Relaxed surfaces of GaAlTe3 (Cc)

Miller indices refer to the conventional cell with roughly a = 7.2 Å, b = 12.6 Å, c = 7.2 Å, beta = 109.3°. A slab's termination, or an adsorbate's site, needn't be the most stable one. Unless it was free, the lattice is the bulk crystal's, which may come from another functional.

A (010) slab (4 Al, 4 Ga and 12 Te atoms), relaxed in r2SCAN+rVV10:
20
Lattice="7.2376 0 0 2.3423 6.8719 0 0 0 24.989" pbc="T T F"
Te 1.074 0.984 6.999
Te 6.093 4.304 7.211
Ga 5.532 6.714 7.745
Te 2.305 4.333 9.172
Al 0.108 0.155 9.257
Al 4.83 3.562 9.337
Te 4.79 0.91 9.518
Ga 1.204 3.325 11.387
Te 1.27 0.776 11.461
Te 6.032 4.483 11.516
Te 4.889 0.776 13.528
Te 2.413 4.483 13.473
Ga 4.822 3.325 13.602
Te 1.171 0.91 15.471
Al 3.727 0.155 15.732
Al 8.449 3.562 15.652
Te 5.924 4.333 15.817
Ga 9.15 6.714 17.244
Te 2.474 4.304 17.778
Te 4.693 0.984 17.99

A (130) slab (6 Al, 6 Ga and 18 Te atoms), relaxed in r2SCAN+rVV10 with the first 14 atoms held:
30
Lattice="7.2376 0 0 3.5135 12.1086 0 0 0 25.6345" pbc="T T F"
Te 2.339 1.014 10.736
Te 3.428 4.863 10.782
Te 4.775 8.901 10.943
Al 5.971 4.277 11.293
Ga 4.742 0.079 11.425
Te 7.129 6.234 12.658
Te 8.394 10.002 12.729
Te 5.876 2.072 12.804
Al 1.181 1.353 13.098
Ga 2.294 5.199 13.183
Te 3.51 7.272 14.341
Te 4.599 11.121 14.388
Te 2.433 3.052 14.549
Al 7.142 10.535 14.899
Te 4.602 6.694 7.193
Ga 6.798 6.244 8.394
Te 8.286 8.198 8.889
Te 9.323 12.061 9.044
Te 7.212 3.823 9.122
Al 3.402 7.256 9.389
Ga 4.139 11.142 10.137
Ga 6.067 6.367 15.036
Al 3.608 4.875 16.24
Te 4.539 0.348 16.429
Te 6.026 4.221 16.416
Te 6.989 8.397 16.45
Ga 10.231 11.209 16.454
Al 2.271 7.678 16.783
Te 2.131 5.51 18.159
Te 3.566 9.436 18.151

A (110) slab (6 Al, 6 Ga and 18 Te atoms), relaxed in r2SCAN+rVV10 with the first 16 atoms held:
30
Lattice="7.2376 0 0 1.1712 7.223 0 0 0 32.1886" pbc="T T F"
Te 4.88 6.889 11.356
Te 7.152 1.464 12.234
Al 2.457 1.211 12.969
Te 3.616 3.589 13.175
Ga 6.019 2.954 14.146
Te 7.235 5.329 14.115
Ga 2.4 4.863 15.179
Te 2.362 0.056 15.379
Al 6.076 6.802 15.993
Te 6.157 1.775 16.402
Te 2.538 3.62 17.4
Te 5.981 5.419 18.279
Al 1.286 5.166 19.014
Te 1.273 0.32 19.219
Te 4.892 2.06 20.16
Ga 4.847 6.908 20.191
Te 5.828 6.73 7.244
Te 1.15 1.404 8.144
Ga 7.945 6.601 8.591
Ga 3.649 1.018 9.148
Te 4.688 3.404 9.227
Al 7.104 2.924 9.929
Te 1.406 4.978 10.36
Ga 7.429 1.621 21.214
Te 1.114 4.107 21.446
Al 3.58 3.505 22.075
Te 4.974 5.73 22.473
Al 4.962 0.889 23.034
Te 0.175 0.475 23.495
Te 3.553 2.474 24.406

A (13-3) slab (10 Al, 10 Ga and 30 Te atoms), relaxed in r2SCAN+rVV10 with the first 10 atoms held:
50
Lattice="12.608 0 0 4.1878 11.9561 0 0 0 22.8652" pbc="T T F"
Te 7.929 2.146 11.333
Te 7.911 8.138 11.322
Te 3.675 2.363 11.416
Te 12.283 2.394 11.372
Ga 9.953 3.694 11.412
Al 5.949 3.769 11.374
Te 3.94 8.273 11.441
Ga 9.972 9.634 11.438
Al 14.345 9.749 11.373
Te 12.202 8.159 11.543
Te 7.837 8.682 6.358
Te 7.987 2.504 6.542
Te 3.8 2.144 7.081
Te 12.201 2.114 7.124
Te 3.739 8.187 7.069
Te 12.023 8.161 7.055
Al 10.077 3.325 7.731
Ga 5.926 3.374 7.719
Ga 9.882 9.347 7.651
Al 5.814 9.48 7.663
Te 14.209 5.112 9.102
Al 12.263 6.768 9.221
Te 14.156 11.115 9.211
Ga 11.978 0.717 9.303
Al 3.782 0.81 9.274
Te 5.939 5.436 9.315
Te 9.919 5.379 9.33
Ga 3.52 6.784 9.25
Te 10.187 11.292 9.356
Te 5.853 11.211 9.587
Al 12.311 0.683 13.448
Te 10.238 5.302 13.509
Te 14.123 5.398 13.457
Al 7.989 6.774 13.521
Te 5.877 11.031 13.521
Te 14.137 11.33 13.509
Te 10.234 11.365 13.49
Ga 3.655 0.721 13.59
Ga 3.771 6.676 13.592
Te 5.917 5.105 13.696
Al 1.809 3.4 14.933
Ga 9.819 3.285 15.123
Al 10.123 9.324 15.109
Ga 14.339 9.299 15.157
Te 3.918 2.24 15.684
Te 12.203 2.163 15.665
Te 3.935 8.21 15.698
Te 8.044 8.065 15.772
Te 7.935 2.187 16.069
Te 12.217 8.376 16.188
